Relaxed structures: amorphous SiO2/HfO2 with an oxide layer of 50% La and 50% V

Each slab has the added oxide between SiO2 below and HfO2 above. Learned potentials melted, quenched and relaxed it. DFT then relaxed only its middle, for up to 12 steps.

A slab (Hf24La4O112Si24V4), relaxed in r2SCAN:
168
Lattice="10.5 0 0 0 10.5 0 0 0 30" pbc="T T F"
O 6.88 1.986 5.44
O 9.453 3.037 5.43
O 0.9 5.006 5.534
O 8.8 5.603 5.654
O 7.811 8.13 5.675
O 8.746 0.333 5.813
O 3.539 5.602 5.831
O 6.226 5.941 5.933
Si 8.409 1.913 6.016
Si 9.922 4.499 6.05
O 1.839 7.519 6.044
O 4.389 0.881 6.093
O 4.967 3.49 6.139
Si 2.026 5.938 6.297
Si 7.684 6.596 6.277
O 2.057 10.131 6.345
Si 5.539 1.998 6.363
Si 4.941 5.082 6.45
O 10.185 8.838 6.363
Si 8.664 9.329 6.423
Si 1.22 8.806 6.787
Si 3.386 0.126 7.134
O 8.416 2.32 7.587
O 10.035 4.465 7.679
O 3.985 9.291 7.82
O 5.978 1.661 7.909
O 1.813 5.718 7.898
O 7.998 6.759 7.891
O 8.048 9.364 7.943
O 4.933 5.23 8.053
O 3.024 1.074 8.377
O 1.264 8.725 8.408
O 1.68 3.224 8.476
Si 0.859 4.606 8.593
O 5.887 7.891 8.602
Si 7.259 2.281 8.702
Si 7.469 8.053 8.743
Si 4.512 8.521 9.121
Si 2.838 2.41 9.227
O 10.168 0.157 9.296
O 6.782 3.72 9.279
O 4.236 3.153 9.41
Si 5.286 4.364 9.355
Si 0.659 9.423 9.682
O 3.606 7.4 9.814
O 7.851 1.395 9.936
O 0.37 4.886 10.093
O 7.694 7.965 10.349
O 4.856 9.675 10.312
Si 9.297 0.903 10.46
O 5.113 5.34 10.608
O 10.365 8.358 10.599
O 1.841 9.995 10.636
O 2.36 2.119 10.728
O 10.185 2.127 11.023
Si 3.882 6.324 11.034
O 2.557 5.449 11.194
Si 1.027 5.136 11.575
Si 1.132 2.272 11.742
O 9.185 10.378 11.717
Si 7.323 7.745 11.921
Si 4.977 9.847 11.918
Si 9.913 8.947 12.053
Si 1.962 10.051 12.243
O 1.089 3.712 12.425
O 0.156 6.126 12.43
O 4.243 7.036 12.39
O 6.175 8.824 12.393
O 6.968 6.353 12.606
O 3.474 9.645 12.599
O 8.738 8.088 12.718
O 5.367 0.711 12.767
O 1.444 1.037 12.794
O 0.801 9.117 12.908
La 8.98 5.771 13.91
La 5.191 7.174 14.337
V 4.896 0.608 14.537
O 2.675 7.384 14.621
O 3.289 1.041 14.832
O 5.162 9.558 15.021
O 9.508 9.799 15.015
O 10.459 4.356 15.337
O 7.468 7.372 15.271
O 3.805 3.936 15.36
O 10.348 7.162 15.418
La 0.698 0.536 15.542
O 7.881 4.171 15.552
O 5.498 1.746 15.728
V 1.58 7.319 15.832
V 3.709 2.588 16.191
Hf 8.845 8.399 16.158
V 9.303 3.736 16.325
O 9.368 2.019 16.414
O 2 2.234 16.608
O 1.673 8.922 16.601
O 2.012 5.894 16.662
O 8.144 9.909 17.364
La 7.183 1.806 17.703
O 4.021 2.943 17.894
O 9.011 4.371 18.025
O 8.503 7.332 18.206
O 0.647 0.35 18.373
O 3.189 0.255 18.426
O 6.309 3.951 18.4
O 5.899 0.055 18.466
O 5.978 7.232 18.456
O 0.66 7.37 18.508
O 3.2 7.404 18.479
O 1.094 3.827 18.602
Hf 2.074 1.974 18.699
Hf 1.94 5.734 18.683
Hf 7.324 5.611 18.782
Hf 7.117 8.937 18.783
Hf 2.042 9.083 18.757
O 8.848 2.027 19.524
O 3.568 5.311 19.803
Hf 4.874 3.663 19.881
Hf 9.975 3.804 19.869
Hf 4.59 0.319 19.981
Hf 9.914 0.38 19.976
Hf 4.577 7.259 19.961
Hf 9.828 7.358 19.96
O 8.702 9.193 20.039
O 3.452 2.129 20.186
O 8.722 5.557 20.211
O 3.48 9.057 20.263
O 0.738 2.026 20.413
O 5.99 2.001 20.386
O 0.724 5.628 20.392
O 6.03 5.55 20.422
O 0.736 9.092 20.401
O 5.969 8.969 20.473
O 4.845 0.301 22.073
O 10.094 0.299 22.069
O 4.844 3.799 22.073
O 10.093 3.794 22.065
O 4.844 7.299 22.072
O 10.092 7.297 22.065
O 2.125 0.298 22.264
O 7.375 0.303 22.267
O 2.124 3.8 22.26
O 7.373 3.801 22.266
O 2.123 7.298 22.265
O 7.373 7.302 22.272
Hf 1.009 2.048 22.546
Hf 1.011 5.547 22.547
Hf 1.011 9.048 22.548
Hf 6.259 2.052 22.556
Hf 6.261 5.551 22.557
Hf 6.262 9.053 22.555
Hf 3.597 0.298 23.655
Hf 8.848 0.301 23.655
Hf 3.595 3.798 23.656
Hf 8.849 3.799 23.654
Hf 3.597 7.298 23.657
Hf 8.851 7.299 23.656
O 4.895 2.049 24.032
O 10.147 2.049 24.025
O 4.895 5.55 24.031
O 10.147 5.547 24.022
O 4.895 9.048 24.028
O 10.147 9.044 24.024
O 2.452 2.051 24.072
O 7.703 2.052 24.08
O 2.452 5.548 24.077
O 7.705 5.55 24.083
O 2.453 9.049 24.078
O 7.705 9.055 24.082

A slab (Hf24La4O112Si24V4), relaxed in r2SCAN:
168
Lattice="10.5 0 0 0 10.5 0 0 0 30" pbc="T T F"
O 8.882 0.385 5.081
O 0.942 1.291 5.174
O 3.593 0.827 5.308
O 0.524 9.231 5.303
O 6.196 0.616 5.393
O 0.556 6.672 5.535
Si 10.387 0.167 5.661
O 2.601 3.229 5.816
Si 7.65 1.052 5.926
Si 2.325 1.642 5.917
O 7.774 2.646 5.874
O 9.667 4.363 6.032
O 2.803 8.039 6.04
O 5.389 7.23 6.223
Si 1.197 8.036 6.156
Si 4.857 0.524 6.291
O 7.023 5.058 6.297
O 4.294 5.002 6.628
Si 0.125 5.529 6.601
Si 8.195 3.984 6.653
Si 5.708 5.776 6.884
Si 4.173 8.086 6.9
Si 2.924 4.26 7.031
O 4.696 9.592 6.993
O 10.269 0.291 7.271
O 1.544 5.079 7.261
O 7.701 0.554 7.478
O 2.305 1.253 7.52
O 4.858 1.587 7.549
O 9.619 6.216 7.695
O 0.794 8.129 7.753
O 8.339 3.732 8.249
O 8.791 8.791 8.175
Si 8.999 10.402 8.181
Si 3.509 1.893 8.427
O 3.242 3.494 8.436
O 3.883 7.493 8.394
Si 9.894 7.629 8.432
O 5.988 5.991 8.472
Si 5.056 6.885 9.402
O 9.089 0.368 9.732
Si 8.546 4.06 9.842
O 3.518 1.308 9.924
O 10.167 4.274 10.033
O 10.307 7.493 9.952
O 5.766 8.114 10.107
O 7.756 5.271 10.51
O 8.197 2.674 10.625
O 4.372 6.049 10.637
O 1.98 5.161 10.842
Si 8.727 1.222 11.08
Si 0.486 4.751 11.332
La 4.081 9.087 11.332
Si 3.591 1.952 11.442
O 3.978 3.508 11.442
Si 3.432 5.044 11.502
Si 10.448 7.63 11.547
O 7.462 0.617 11.948
O 1.446 8.281 11.897
O 4.823 1.024 12.001
O 10.058 1.281 11.998
O 10.324 6.057 12.037
O 9.161 8.322 12.149
O 2.216 1.562 12.155
La 7.48 6.82 12.184
O 0.618 3.617 12.447
O 5.644 8.254 12.653
Si 0.749 2.039 12.826
Si 6.234 1.056 12.915
O 3.441 5.527 13.044
O 6.396 2.584 13.431
Si 1.723 8.572 13.546
O 3.326 8.96 13.611
O 5.917 0.089 14.13
O 7.147 5.033 14.15
O 0.79 9.728 14.058
O 1.277 7.17 14.213
O 0.777 1.908 14.395
Hf 5.352 8.689 14.532
Si 3.741 5.612 14.645
O 7.353 7.823 14.576
V 6.307 3.77 14.727
O 4.625 4.252 15.018
O 4.606 6.897 15.002
O 2.53 5.456 15.717
La 0.674 0.295 15.98
Hf 0.778 6.672 16.031
O 6.786 3.161 16.248
O 10.328 4.995 16.161
V 7.799 7.793 16.218
O 9.556 7.864 16.247
O 2.159 8.361 16.527
O 6.437 9.069 16.46
O 9.662 1.758 16.846
O 7.069 6.378 16.768
O 2.564 1.573 16.984
Hf 9.91 3.53 17.402
La 3.275 4.502 17.773
O 4.104 7.043 17.825
O 4.528 10.338 17.806
V 2.735 8.029 18.093
O 8.169 4.368 18.197
O 1.544 6.645 18.205
V 3.425 1.046 18.278
Hf 6.53 3.117 18.319
O 1.238 3.501 18.332
O 7.793 8.238 18.296
O 4.566 2.394 18.392
Hf 6.4 9.812 18.415
O 2.065 9.881 18.442
O 7.3 1.189 18.483
O 5.454 4.829 18.614
Hf 6.128 6.724 18.597
O 9.741 9.954 19.334
O 5.479 8.398 19.425
O 9.64 2.936 19.538
O 9.706 6.443 19.473
Hf 8.749 1.122 20.023
O 2.753 1.311 20.026
Hf 8.741 4.754 20.139
O 2.683 8.073 20.061
Hf 8.846 8.218 20.054
O 2.671 4.772 20.186
Hf 1.189 9.961 20.248
Hf 1.132 3.019 20.307
O 7.167 3.102 20.342
Hf 1.164 6.421 20.299
O 7.246 6.378 20.303
O 7.369 9.969 20.398
O 0.271 1.193 20.802
O 0.265 8.228 20.854
O 0.182 4.707 20.954
O 4.68 2.973 21.542
O 4.699 6.469 21.512
O 4.689 10.012 21.53
O 8.148 1.268 21.984
Hf 3.716 4.729 22.046
Hf 3.743 8.223 22.016
O 8.136 8.16 21.994
Hf 3.736 1.245 22.086
O 2.235 2.948 22.103
O 8.089 4.741 22.055
O 2.23 6.507 22.112
O 2.24 9.975 22.068
Hf 6.628 2.979 22.368
Hf 6.628 6.483 22.367
Hf 6.628 9.98 22.371
O 5.738 1.23 22.993
O 10.213 2.97 23.024
O 5.739 4.731 22.985
O 10.212 6.476 23.027
O 5.737 8.23 22.994
O 10.212 9.974 23.035
Hf 9.15 1.228 23.74
Hf 9.152 4.729 23.727
Hf 9.15 8.229 23.736
O 2.79 1.226 23.913
O 2.792 4.73 23.912
O 2.794 8.229 23.924
Hf 1.464 2.975 23.96
Hf 1.465 6.477 23.962
Hf 1.465 9.974 23.966
O 7.936 2.978 24.087
O 7.934 6.473 24.083
O 7.933 9.974 24.093
O 0.424 1.229 24.809
O 0.425 4.723 24.8
O 0.423 8.223 24.807

A slab (Hf24La4O112Si24V4), relaxed in r2SCAN:
168
Lattice="10.5 0 0 0 10.5 0 0 0 30" pbc="T T F"
O 8.595 2.858 5.377
O 10.207 0.818 5.641
O 0.786 3.398 5.553
O 5.875 2.416 5.698
O 2.65 5.409 5.715
O 3.262 2.797 5.851
O 3.583 8.041 5.925
O 1.741 9.798 5.917
Si 10.053 2.413 5.979
O 4.184 0.282 6.137
Si 7.246 3.088 6.278
Si 2.167 3.931 6.256
O 9.866 8.601 6.335
Si 4.482 1.883 6.382
O 5.073 6.066 6.489
Si 3.532 6.531 6.529
O 7.477 7.368 6.526
Si 3.209 9.513 6.512
Si 0.245 10.005 6.451
O 7.181 4.684 6.56
Si 6.567 6.095 7.063
Si 8.673 8.107 7.359
O 10.048 2.59 7.589
O 7.49 2.323 7.687
O 2.063 4.099 7.89
O 4.572 2.184 7.971
O 2.935 6.519 8.049
O 0.291 10.341 8.041
O 3.147 9.309 8.115
O 8.343 9.506 8.154
Si 8.811 2.454 8.609
O 8.938 7.068 8.628
O 6.499 6.269 8.684
Si 2.335 5.307 8.961
Si 9.527 10.202 9.051
O 8.907 1.087 9.477
Si 4.571 1.804 9.559
O 0.942 5.657 9.744
Si 7.764 6.656 9.666
Si 3.338 9.407 9.691
O 4.079 0.311 9.88
O 9.141 3.438 9.856
O 3.51 5.161 10.044
O 6.045 2.024 10.229
O 9.825 9.272 10.314
O 3.473 2.643 10.423
O 4.333 8.358 10.433
O 1.906 9.122 10.392
O 8.775 5.772 10.559
Si 10.339 5.879 10.921
O 7.081 7.483 10.852
Si 0.571 8.958 11.287
Si 9.308 3.241 11.495
Si 3.908 5.393 11.58
O 5.516 5.473 11.719
O 0.308 7.316 11.688
Si 6.429 2.087 11.832
O 10.298 4.572 11.945
O 7.746 3.077 11.997
Si 4.19 8.159 12.035
O 10.19 2.008 12.06
Si 3.43 2.668 12.06
Si 6.542 6.7 12.194
O 3.251 6.775 12.176
O 6.79 0.666 12.504
O 4.988 2.507 12.525
O 3.13 4.254 12.469
O 0.616 10.062 12.45
O 2.277 1.707 12.62
O 5.563 7.827 12.786
O 3.54 9.339 12.864
Si 0.747 1.134 13.005
O 7.639 6.206 13.216
La 1.33 6.072 14.068
V 6.872 0.4 14.304
O 0.513 1.249 14.566
V 3.355 8.965 14.657
O 8.444 0.505 14.778
O 1.702 8.924 14.783
O 7.75 4.08 14.869
O 9.642 6.268 14.898
O 6.268 9.393 14.895
V 7.95 5.715 14.976
O 6.129 1.681 15.066
O 3.794 7.37 15.215
O 0.901 4.058 15.323
O 6.647 6.536 15.724
O 3.796 10.178 15.692
La 8.971 2.396 16.132
O 1.443 6.651 16.116
O 2.735 2.376 16.385
La 1.607 0.246 16.588
Hf 6.693 8.462 16.628
O 8.771 8.222 16.677
V 1.621 3.667 16.784
La 5.003 2.771 16.919
O 8.5 5.393 17.019
Hf 10.138 6.624 17.012
O 3.107 4.754 17.084
Hf 3.292 6.82 17.198
O 0.42 2.543 17.493
O 7.362 2.34 17.74
O 4.999 7.929 17.694
O 7.188 10.047 17.73
O 10.201 0.003 17.856
O 2.182 8.319 17.852
O 0.627 5.018 17.994
O 5.574 4.63 18.3
O 4.954 1.032 18.48
Hf 8.862 9.15 18.574
Hf 7.287 5.609 18.683
O 7.303 7.627 18.745
O 10.277 7.664 18.758
O 2.094 0.829 18.928
Hf 6.897 1.149 19.299
O 3.522 6.506 19.391
Hf 0.195 0.935 19.69
O 8.658 4.777 19.701
O 8.702 0.341 19.799
Hf 1.765 8.029 19.76
Hf 5.208 8.112 19.8
O 3.487 2.991 19.854
Hf 0.061 4.618 19.895
Hf 3.737 0.928 20.002
Hf 4.442 4.66 19.985
O 3.506 9.249 20.043
O 6.118 9.819 20.345
O 6.188 2.672 20.404
O 0.648 2.784 20.376
O 5.99 6.18 20.378
O 0.795 9.673 20.437
O 1.106 6.207 20.477
O 4.846 0.997 22.045
O 10.097 1.002 22.039
O 4.842 4.5 22.043
O 10.091 4.502 22.04
O 4.845 8 22.046
O 10.094 7.994 22.042
O 2.122 0.995 22.241
O 7.374 0.997 22.232
O 2.12 4.497 22.245
O 7.369 4.497 22.233
O 2.122 7.99 22.244
O 7.371 7.997 22.233
Hf 1.007 2.746 22.526
Hf 6.256 2.746 22.523
Hf 1.005 6.244 22.532
Hf 6.255 6.247 22.522
Hf 1.009 9.744 22.526
Hf 6.255 9.747 22.527
Hf 3.593 0.994 23.63
Hf 8.843 0.997 23.622
Hf 3.594 4.494 23.631
Hf 8.84 4.496 23.624
Hf 3.593 7.993 23.633
Hf 8.84 7.995 23.624
O 4.886 2.746 23.996
O 7.693 2.746 24.05
O 10.134 2.749 23.995
O 4.889 6.247 23.999
O 7.693 6.247 24.048
O 10.135 6.245 24.004
O 4.887 9.749 24.002
O 10.135 9.749 23.993
O 2.444 2.745 24.057
O 2.446 6.244 24.063
O 2.444 9.743 24.055
O 7.694 9.747 24.05

A slab (Hf24La4O112Si24V4), relaxed in r2SCAN:
168
Lattice="10.5 0 0 0 10.5 0 0 0 30" pbc="T T F"
O 2.804 2.815 5.392
O 8.186 3.61 5.373
O 5.684 2.677 5.539
O 4.209 0.537 5.602
O 9.304 6.249 5.629
O 0.268 4.088 5.713
O 7.726 0.898 5.757
O 0.856 7.983 5.814
Si 4.201 2.12 5.965
Si 7.235 2.443 6.047
Si 9.264 4.665 6.046
O 6.186 9.282 6.035
O 3.549 8.567 6.122
O 8.827 8.846 6.056
Si 1.425 3.113 6.283
Si 9.853 7.605 6.366
Si 4.667 9.713 6.423
Si 7.643 9.903 6.448
O 0.707 1.694 6.677
Si 2.077 8.446 6.798
O 1.689 9.894 7.402
O 4.124 2.274 7.57
O 8.797 4.752 7.601
O 7.365 2.613 7.67
O 1.978 3.761 7.668
Si 0.971 0.713 7.96
O 2.145 7.383 8.03
O 10.065 7.369 7.992
O 4.688 10.034 8.012
O 7.71 10.076 8.059
Si 2.926 2.761 8.537
Si 7.881 3.848 8.587
O 10.11 0.345 8.723
O 1.993 1.491 8.967
Si 0.854 7.152 8.995
O 6.564 4.592 9.139
Si 8.672 10.364 9.328
Si 4.745 10.086 9.623
O 3.528 3.616 9.728
O 8.916 3.523 9.785
O 0.987 5.733 9.782
O 6.619 7.054 10.008
O 8.577 8.943 10.135
O 4.758 1.12 10.185
O 0.708 8.251 10.184
O 6.064 9.483 10.327
O 8.163 1.002 10.358
O 3.507 9.321 10.36
Si 6.456 5.53 10.457
Si 7.164 8.392 10.742
Si 3.893 4.074 11.211
O 5.048 5.208 11.187
Si 8.868 4.052 11.312
O 7.745 5.201 11.375
Si 1.149 5.386 11.356
Si 4.898 1.347 11.807
O 10.367 4.5 11.811
O 2.518 4.683 11.817
Si 0.69 8.26 11.798
Si 7.992 1.317 11.961
Si 3.368 9.318 12.006
O 4.342 2.835 12.125
O 6.412 1.239 12.313
O 8.437 2.865 12.281
O 1.191 6.751 12.25
O 7.313 8.126 12.326
O 1.73 9.379 12.345
O 3.987 0.228 12.541
O 9.85 8.521 12.598
O 3.898 8.017 12.734
O 8.917 0.434 12.865
Si 8.547 7.799 13.368
O 8.848 6.255 13.545
La 2.877 6.943 14.478
La 10.166 10.386 14.58
La 10.103 4.795 14.758
O 8.482 8.612 14.773
O 1.921 4.91 15.031
O 0.628 7.733 15.025
O 9.989 2.297 15.187
O 7.86 3.884 15.78
O 1.861 0.179 15.949
O 7.873 0.806 15.853
O 4.299 8.294 16.011
O 3.274 2.558 16.121
V 8.601 2.303 16.174
O 8.92 6.396 16.319
V 10.037 7.708 16.341
O 3.787 5.769 16.614
O 9.657 9.33 16.931
V 2.521 1.317 16.966
Hf 2.268 4.311 17.031
O 0.35 4.805 17.118
V 4.556 7.175 17.218
Hf 7.329 5.155 17.266
O 6.298 6.96 17.331
La 7.226 9.515 17.32
O 1.266 2.291 17.646
O 9.101 2.369 17.749
O 0.583 7.429 17.659
O 6.162 3.849 18.126
O 3.583 0.808 18.375
O 6.335 0.739 18.522
O 3.47 3.513 18.641
O 8.599 4.731 18.645
O 3.874 7.725 18.644
O 8.736 7.491 18.787
O 8.953 0.163 18.97
Hf 5.148 2.317 18.967
O 2.051 5.559 18.967
Hf 10.452 5.719 18.979
Hf 10.211 8.948 19.145
Hf 10.453 1.845 19.325
O 1.076 10.439 19.278
O 0.424 3.883 19.73
O 6.699 9.134 20.018
O 0.827 7.508 20.107
Hf 2.774 0.426 20.316
Hf 7.539 0.502 20.338
Hf 2.437 3.866 20.322
O 6.559 5.747 20.342
Hf 2.778 7.228 20.305
O 6.573 2.4 20.435
Hf 7.677 4.162 20.403
Hf 7.638 7.44 20.47
O 1.509 1.98 20.634
O 4.001 2.075 20.758
O 9.065 2.081 20.792
O 3.521 9.112 20.842
O 3.62 5.53 20.931
O 9.159 5.678 20.872
O 9.169 9.036 20.907
O 2.649 0.374 22.501
O 7.9 0.367 22.502
O 2.645 3.862 22.498
O 7.896 3.87 22.501
O 2.651 7.368 22.497
O 7.899 7.367 22.503
O 5.178 0.368 22.692
O 10.426 0.367 22.699
O 5.174 3.865 22.695
O 10.424 3.868 22.697
O 5.177 7.368 22.698
O 10.427 7.366 22.691
Hf 4.059 2.116 22.985
Hf 9.312 2.117 22.985
Hf 4.063 5.616 22.981
Hf 9.31 5.617 22.986
Hf 4.064 9.118 22.983
Hf 9.312 9.116 22.986
Hf 1.398 0.367 24.087
Hf 6.647 0.367 24.085
Hf 1.397 3.866 24.084
Hf 6.645 3.866 24.085
Hf 1.398 7.365 24.08
Hf 6.649 7.366 24.088
O 0.249 2.117 24.513
O 2.691 2.118 24.461
O 5.498 2.116 24.511
O 7.939 2.119 24.456
O 0.251 5.619 24.51
O 2.692 5.616 24.451
O 5.5 5.617 24.51
O 7.942 5.619 24.46
O 0.251 9.114 24.511
O 2.692 9.119 24.453
O 5.501 9.12 24.513
O 7.942 9.117 24.459

A slab (Hf24La4O112Si24V4), relaxed in r2SCAN:
168
Lattice="10.5 0 0 0 10.5 0 0 0 30" pbc="T T F"
O 7.322 1.73 5.426
O 6.641 9.567 5.506
O 9.236 10.458 5.535
O 7.77 4.581 5.744
O 7.495 7.1 5.692
O 0.609 8.67 5.651
O 1.306 0.767 5.895
Si 7.697 0.242 5.979
O 10.034 6.24 5.958
O 4.83 7.526 6.094
O 2.22 6.694 6.152
Si 6.352 8.117 6.238
Si 0.179 10.134 6.19
Si 7.357 3.101 6.333
Si 8.454 5.959 6.334
O 3.028 2.708 6.365
O 4.219 4.967 6.454
Si 0.727 7.261 6.452
Si 3.73 6.478 6.718
O 5.844 3.1 6.95
Si 1.938 1.7 7.067
Si 4.263 3.494 7.121
O 8.655 2.882 7.261
O 7.672 0.173 7.613
O 6.643 8.289 7.821
O 0.143 10.117 7.82
O 0.671 2.4 7.868
O 8.443 6.073 7.968
O 0.541 7.594 8.053
O 2.887 0.908 8.153
O 3.634 6.554 8.316
Si 9.725 2.888 8.449
Si 7.491 9.409 8.622
O 3.903 3.24 8.713
Si 0.024 8.908 8.9
O 10.012 4.357 9.084
O 8.911 8.872 9.178
Si 8.888 5.451 9.335
Si 3.507 1.805 9.427
O 9.157 2.028 9.73
O 6.553 9.703 9.848
Si 3.628 6.759 9.974
O 7.562 4.871 10.091
O 4.811 1.172 10.166
O 0.847 9.315 10.186
O 9.51 6.58 10.27
O 4.936 7.668 10.368
O 2.416 2.013 10.594
O 3.945 5.342 10.681
O 2.298 7.355 10.766
Si 6.073 8.627 10.942
O 7.189 1.232 11.332
Si 8.679 1.831 11.275
O 7.42 7.917 11.515
Si 1.254 8.445 11.502
Si 5.628 0.861 11.559
Si 8.879 7.216 11.611
Si 7.488 4.62 11.683
O 8.439 3.329 12.031
O 5.457 9.704 11.973
O 9.759 1.018 12.138
Si 2.26 2.582 12.124
O 10.165 8.075 12.066
O 0.974 3.544 12.168
O 5.99 4.498 12.175
Si 4.372 4.827 12.158
O 8.398 5.818 12.438
O 3.546 3.511 12.488
O 1.87 9.318 12.676
O 4.988 1.393 12.901
O 2.071 1.36 13.197
O 4.126 5.962 13.27
La 10.176 4.412 13.627
Hf 0.269 0.468 13.771
O 0.355 6.57 13.972
La 4 10.143 13.97
O 8.823 0.483 14.621
O 5.041 8.05 14.638
Si 4.53 6.504 14.756
O 0.358 9.283 14.924
O 0.316 2.198 14.98
V 10.462 7.606 15.24
O 6.262 0.036 15.493
O 5.73 5.682 15.484
O 3.285 6.495 15.778
O 8.856 7.221 15.802
V 7.798 0.481 15.967
O 9.683 4.453 16.058
O 1.902 4.123 16.222
V 0.467 3.273 16.377
O 3.461 10.171 16.371
O 0.783 6.923 16.526
O 4.282 2.367 16.583
La 6.532 7.897 16.615
O 7.911 1.997 16.863
O 8.228 9.694 17.068
La 6.083 4.079 17.232
V 3.822 0.992 17.348
Hf 2.448 5.887 17.447
Hf 9.387 5.921 17.603
O 7.365 5.939 17.663
O 0.217 2.576 17.857
O 3.902 4.701 18.297
O 0.717 5.197 18.313
O 5.059 0.321 18.408
O 4.826 7.896 18.399
O 2.532 0.769 18.553
O 2.253 7.613 18.646
O 9.939 7.66 18.627
O 10.148 0.488 18.818
Hf 8.713 2.183 18.853
O 9.011 4.205 18.886
Hf 3.361 9.261 18.956
Hf 8.888 9.365 19.097
O 6.704 2.665 19.169
O 7.342 8.139 19.389
O 7.753 0.469 19.786
Hf 1.056 0.947 20.144
Hf 5.899 1.095 20.128
O 1.902 2.889 20.133
Hf 0.299 4.285 20.117
Hf 3.501 4.269 20.224
Hf 0.808 7.538 20.207
Hf 5.703 7.602 20.192
O 1.947 9.516 20.33
O 2.013 5.604 20.41
O 9.914 2.378 20.624
O 4.728 9.396 20.585
O 4.52 2.47 20.695
O 4.756 5.881 20.686
O 9.98 6.036 20.747
O 9.967 9.195 20.749
O 0.691 0.693 22.344
O 5.94 0.693 22.334
O 0.69 4.191 22.341
O 5.938 4.196 22.334
O 0.691 7.697 22.34
O 5.939 7.692 22.332
O 3.412 0.697 22.527
O 8.665 0.694 22.534
O 3.409 4.194 22.526
O 8.664 4.195 22.534
O 3.413 7.694 22.534
O 8.662 7.697 22.529
Hf 4.529 2.446 22.813
Hf 9.78 2.445 22.826
Hf 4.526 5.943 22.816
Hf 9.776 5.947 22.819
Hf 4.529 9.446 22.814
Hf 9.781 9.444 22.825
Hf 1.947 0.693 23.925
Hf 7.192 0.692 23.92
Hf 1.942 4.192 23.924
Hf 7.19 4.194 23.92
Hf 1.942 7.694 23.924
Hf 7.189 7.693 23.919
O 0.648 2.445 24.302
O 3.092 2.444 24.343
O 5.896 2.447 24.287
O 8.337 2.444 24.347
O 0.645 5.948 24.292
O 3.087 5.94 24.344
O 5.892 5.945 24.291
O 8.335 5.947 24.343
O 0.65 9.443 24.299
O 3.093 9.447 24.343
O 5.897 9.445 24.288
O 8.339 9.442 24.347
